Relaxed structures: P-3m1 Rb2PtC2(10-10) on P-3m1 La2O3(01-11)

3 cells of Rb2PtC2(10-10) on 3 of La2O3(01-11), with [1-213] along [1-213]; the film is strained by +1.4% and −3.0% in the plane and +0.7% along its normal. The learned potential PET-MAD placed the film on the substrate, for up to three pairs of terminations. DFT then relaxed up to 6 Å on each side of the interface, with the rest of the substrate held and the rest of the film rigid, and the same atoms of each slab alone.

The interface (30 C, 42 La, 63 O, 15 Pt and 30 Rb atoms), relaxed in r2SCAN+rVV10:
180
Lattice="-1.9621 6.9629 0 -11.7723 0 0 0 0 57.6" pbc="T T F"
O -9.812 5.966 7.114
O -5.888 5.966 7.114
O -1.964 5.966 7.114
La -11.777 4.836 7.699
La -7.853 4.836 7.699
La -3.929 4.836 7.699
O -9.805 2.831 8.124
O -5.881 2.831 8.124
O -1.957 2.831 8.124
La -11.774 1.047 8.258
La -7.85 1.047 8.258
La -3.926 1.047 8.258
O -11.772 6.905 8.904
O -7.848 6.905 8.904
O -3.924 6.905 8.904
O -11.771 4.345 9.972
O -7.847 4.345 9.972
O -3.923 4.345 9.972
La -9.811 3.181 10.595
La -5.887 3.181 10.595
La -1.963 3.181 10.595
O -11.774 1.306 10.804
O -7.85 1.306 10.804
O -3.925 1.306 10.804
La -11.772 6.434 11.185
La -7.848 6.434 11.185
La -3.924 6.434 11.185
O -9.808 5.313 11.828
O -5.884 5.313 11.828
O -1.96 5.313 11.828
O -9.81 2.653 12.922
O -5.886 2.653 12.922
O -1.962 2.653 12.922
La -11.772 1.525 13.589
La -7.848 1.525 13.589
La -3.924 1.525 13.589
O -11.772 6.634 13.85
O -7.848 6.634 13.85
O -3.924 6.634 13.85
La -9.81 4.781 14.112
La -5.886 4.781 14.112
La -1.962 4.781 14.112
O -11.772 3.653 14.779
O -7.848 3.653 14.779
O -3.924 3.653 14.779
O -11.772 0.994 15.888
O -7.848 0.994 15.888
O -3.924 0.994 15.888
La -11.772 6.83 16.555
La -7.848 6.83 16.555
La -3.924 6.83 16.555
O -9.81 4.976 16.817
O -5.886 4.976 16.817
O -1.962 4.976 16.817
La -11.772 3.122 17.078
La -7.848 3.122 17.078
La -3.924 3.122 17.078
O -9.81 1.995 17.745
O -5.886 1.995 17.745
O -1.962 1.995 17.745
O -11.772 6.298 18.854
O -7.848 6.298 18.854
O -3.924 6.298 18.854
La -9.81 5.171 19.521
La -5.886 5.171 19.521
La -1.962 5.171 19.521
O -11.772 3.317 19.783
O -7.848 3.317 19.783
O -3.924 3.317 19.783
La -9.81 1.463 20.044
La -5.886 1.463 20.044
La -1.962 1.463 20.044
O -11.772 0.336 20.711
O -7.848 0.336 20.711
O -3.924 0.336 20.711
O -9.802 4.606 21.806
O -5.886 4.616 21.812
O -1.973 4.589 21.803
La -11.771 3.479 22.465
La -7.849 3.497 22.491
La -3.929 3.472 22.485
O -9.822 1.64 22.837
O -5.883 1.656 22.846
O -1.959 1.621 22.866
La -9.811 6.731 23.035
La -1.979 6.716 23.046
La -5.872 6.729 23.057
O -3.945 5.543 23.707
O -11.77 5.573 23.666
O -7.832 5.598 23.726
O -11.76 3.004 24.749
O -3.918 2.941 24.776
O -7.872 2.966 24.756
La -9.838 1.826 25.395
La -5.912 1.845 25.375
La -1.918 1.878 25.441
O -11.791 0.13 25.493
O -7.895 0.074 25.501
O -3.883 0.073 25.669
La -11.695 5.072 25.931
La -3.963 5 25.976
La -7.859 5.051 26.013
O -5.931 3.859 26.527
O -1.934 3.988 26.541
O -9.798 3.872 26.576
Rb -3.901 0.547 28.705
Rb -8.379 2.752 28.814
Rb -1.501 4.931 29.103
Pt -8.718 5.951 29.878
C -10.492 6.744 29.877
C -9.661 0.33 30.01
C -6.983 5.099 30.076
Pt -11.395 1.198 30.151
C -5.896 4.473 30.219
C -1.369 2.037 30.305
C -2.517 2.551 30.405
Pt -4.225 3.493 30.359
Rb -11.094 4.161 31.726
Rb -6.627 1.735 31.765
Rb -4.086 6.485 31.815
Rb -9.984 0.538 33.218
Rb -7.264 5.146 33.21
Rb -2.709 2.851 33.368
C -3.605 0.343 34.844
Pt -5.355 1.188 34.838
C -7.102 2.034 34.837
C -8.183 2.664 34.844
Pt -9.934 3.508 34.838
C -11.68 4.355 34.837
C -12.761 4.985 34.844
Pt -2.739 5.829 34.838
C -4.486 6.676 34.837
Rb -0.755 1.839 36.398
Rb -5.333 4.16 36.398
Rb -9.912 6.481 36.398
Rb -4.065 0.537 37.948
Rb -8.643 2.858 37.948
Rb -13.221 5.179 37.948
C -9.491 0.343 39.512
Pt -11.242 1.188 39.506
C -1.216 2.034 39.505
C -2.297 2.664 39.512
Pt -4.047 3.508 39.506
C -5.794 4.355 39.505
C -6.875 4.985 39.512
Pt -8.625 5.829 39.506
C -10.372 6.676 39.505
Rb -6.641 1.839 41.066
Rb -11.22 4.16 41.066
Rb -4.026 6.481 41.066
Rb -9.951 0.537 42.616
Rb -2.757 2.858 42.616
Rb -7.335 5.179 42.616
C -3.605 0.343 44.181
Pt -5.355 1.188 44.175
C -7.102 2.034 44.173
C -8.183 2.664 44.181
Pt -9.934 3.508 44.175
C -11.68 4.355 44.173
C -12.761 4.985 44.181
Pt -2.739 5.829 44.175
C -4.486 6.676 44.173
Rb -0.776 1.853 45.724
Rb -5.354 4.174 45.724
Rb -9.932 6.495 45.724
Rb -4.085 0.578 47.207
Rb -8.663 2.899 47.207
Rb -13.241 5.22 47.207
C -9.328 0.278 48.799
Pt -11.055 1.155 48.812
C -1.006 2.036 48.773
C -2.134 2.599 48.799
Pt -3.861 3.476 48.812
C -5.584 4.357 48.773
C -6.712 4.92 48.799
Pt -8.439 5.797 48.812
C -10.162 6.678 48.773
Rb -6.824 2.018 50.239
Rb -11.402 4.339 50.239
Rb -4.208 6.66 50.239

The strained slab of P-3m1 Rb2PtC2(10-10) alone (30 C, 15 Pt and 30 Rb atoms), relaxed in r2SCAN+rVV10:
75
Lattice="-1.9621 6.9629 0 -11.7723 0 0 0 0 34.56" pbc="T T F"
Rb -3.946 0.493 6.543
Rb -8.525 2.814 6.541
Rb -13.103 5.135 6.542
C -1.378 2.192 7.945
C -5.957 4.512 7.944
C -10.535 6.833 7.943
C -9.7 0.434 7.971
Pt -11.422 1.318 7.954
C -2.506 2.755 7.973
Pt -4.228 3.639 7.955
C -7.085 5.075 7.971
Pt -8.806 5.96 7.953
Rb -6.664 1.915 9.568
Rb -11.241 4.238 9.568
Rb -4.047 6.558 9.568
Rb -9.965 0.636 11.05
Rb -7.346 5.276 11.05
Rb -2.768 2.955 11.051
C -3.627 0.444 12.618
Pt -5.378 1.288 12.612
C -7.124 2.134 12.61
C -8.205 2.765 12.618
Pt -9.956 3.609 12.612
C -11.702 4.455 12.61
C -12.783 5.086 12.618
Pt -2.761 5.93 12.612
C -4.508 6.776 12.61
Rb -0.778 1.94 14.172
Rb -5.356 4.261 14.172
Rb -9.934 6.582 14.172
Rb -4.087 0.638 15.722
Rb -8.665 2.959 15.722
Rb -13.243 5.28 15.722
C -9.513 0.444 17.286
Pt -11.264 1.288 17.28
C -1.238 2.134 17.279
C -2.319 2.765 17.286
Pt -4.069 3.609 17.28
C -5.816 4.455 17.279
C -6.897 5.086 17.286
Pt -8.648 5.93 17.28
C -10.394 6.776 17.279
Rb -6.664 1.94 18.84
Rb -11.242 4.261 18.84
Rb -4.048 6.582 18.84
Rb -9.973 0.638 20.39
Rb -2.779 2.959 20.39
Rb -7.357 5.28 20.39
Pt -5.378 1.288 21.948
C -7.124 2.134 21.947
Pt -9.956 3.609 21.948
C -11.702 4.455 21.947
Pt -2.761 5.93 21.948
C -4.508 6.776 21.947
C -3.627 0.444 21.954
C -8.205 2.765 21.954
C -12.783 5.086 21.954
Rb -0.798 1.954 23.498
Rb -5.376 4.275 23.498
Rb -9.954 6.596 23.498
Rb -4.107 0.679 24.98
Rb -8.685 3 24.98
Rb -13.264 5.321 24.98
C -1.028 2.137 26.547
C -5.606 4.458 26.547
C -10.185 6.779 26.547
C -9.351 0.378 26.573
Pt -11.078 1.256 26.585
C -2.156 2.699 26.573
Pt -3.883 3.577 26.585
C -6.735 5.02 26.573
Pt -8.461 5.898 26.585
Rb -6.846 2.119 28.013
Rb -11.424 4.44 28.013
Rb -4.23 6.761 28.013
